Relaxed structures: AlAs/In0.1875Ga0.8125As on GaAs(110)

Each layer is strained to the substrate's lattice, and an alloy is one quasirandom cell.

A superlattice of the two layers (Al32As64Ga26In6), relaxed in r2SCAN:
128
Lattice="7.9917 0 0 0 11.302 0 0 0 32.4188" pbc="T T T"
Al 0 0.011 0.987
Al 3.996 0.012 0.965
As 1.999 4.249 0.973
As 5.993 4.249 0.973
Al 0 5.659 0.983
Al 3.996 5.66 0.99
As 1.997 9.9 0.97
As 5.994 9.9 0.97
As 0 1.421 2.986
As 3.996 1.417 2.976
Al 1.999 2.834 2.976
Al 5.993 2.834 2.976
As 0 7.073 2.983
As 3.996 7.074 2.987
Al 1.998 8.488 2.976
Al 5.993 8.488 2.976
Al 0 0.01 4.986
Al 3.996 0.011 4.986
As 1.998 4.244 4.984
As 5.993 4.244 4.984
Al 0 5.661 4.986
Al 3.996 5.66 4.986
As 1.998 9.897 4.984
As 5.994 9.897 4.984
As 0 1.421 6.985
As 3.996 1.417 6.995
Al 1.999 2.834 6.992
Al 5.993 2.834 6.992
As 0 7.072 6.989
As 3.996 7.073 6.984
Al 1.998 8.488 6.991
Al 5.993 8.488 6.991
Al 0 0.01 8.984
Al 3.996 0.011 9.007
As 1.999 4.244 8.999
As 5.993 4.244 8.999
Al 0 5.658 8.989
Al 3.996 5.659 8.982
As 1.997 9.895 9.001
As 5.994 9.895 9.001
As 0 1.428 10.976
As 3.996 1.427 11.014
Al 1.998 2.841 11.013
Al 5.994 2.841 11.013
As 0 7.058 10.997
As 3.996 7.068 10.979
Al 1.996 8.478 11.004
Al 5.996 8.478 11.004
Al 0 0.003 12.96
Al 3.996 0.002 13.012
As 2.005 4.239 13.035
As 5.987 4.239 13.035
Al 0 5.654 13.007
Al 3.996 5.652 12.972
As 1.998 9.903 13.002
As 5.994 9.903 13.002
As 0 1.443 14.913
As 0 7.139 14.949
As 3.996 7.106 14.919
Al 2.017 2.787 15.023
Al 5.975 2.787 15.023
Al 2.014 8.505 15.015
Al 5.977 8.505 15.015
As 3.996 1.351 15.056
In 0 0.01 17.087
As 1.997 4.041 17.107
As 5.995 4.041 17.107
In 0 5.661 17.093
In 3.996 5.66 17.085
As 2.085 9.783 17.111
As 5.907 9.783 17.111
Ga 3.996 11.285 17.12
As 0 1.45 19.249
As 3.996 1.371 19.169
Ga 2.016 2.804 19.207
Ga 5.976 2.804 19.207
As 0 7.124 19.24
As 3.996 7.103 19.247
Ga 2.01 8.504 19.206
Ga 5.982 8.504 19.206
Ga 0 0.008 21.195
Ga 3.996 0.006 21.198
As 2.012 4.246 21.201
As 5.98 4.246 21.201
Ga 0 5.658 21.197
Ga 3.996 5.659 21.196
As 1.998 9.921 21.2
As 5.994 9.921 21.2
As 0 1.448 23.143
As 3.996 7.102 23.147
As 3.996 1.367 23.23
Ga 2.016 2.801 23.195
Ga 5.976 2.801 23.195
As 0 7.124 23.154
Ga 2.011 8.503 23.196
Ga 5.981 8.503 23.196
In 0 0.012 25.307
As 1.997 4.045 25.291
As 5.995 4.045 25.291
In 0 5.661 25.302
In 3.996 5.66 25.31
As 2.083 9.787 25.289
As 5.909 9.787 25.289
Ga 3.996 11.284 25.284
As 3.996 1.358 27.342
Ga 2.017 2.794 27.381
Ga 5.975 2.795 27.381
As 0 7.137 27.441
Ga 2.012 8.512 27.388
Ga 5.979 8.512 27.388
As 0 1.443 27.475
As 3.996 7.108 27.47
Ga 0 0.016 29.436
Ga 3.996 0.013 29.383
As 2.005 4.251 29.361
As 5.986 4.251 29.361
Ga 0 5.664 29.392
Ga 3.996 5.666 29.425
As 1.997 9.915 29.391
As 5.994 9.915 29.391
As 0 1.434 31.419
As 3.996 1.432 31.381
Ga 1.998 2.847 31.374
Ga 5.994 2.847 31.374
As 0 7.065 31.4
As 3.996 7.075 31.417
Ga 1.996 8.485 31.38
Ga 5.995 8.485 31.38
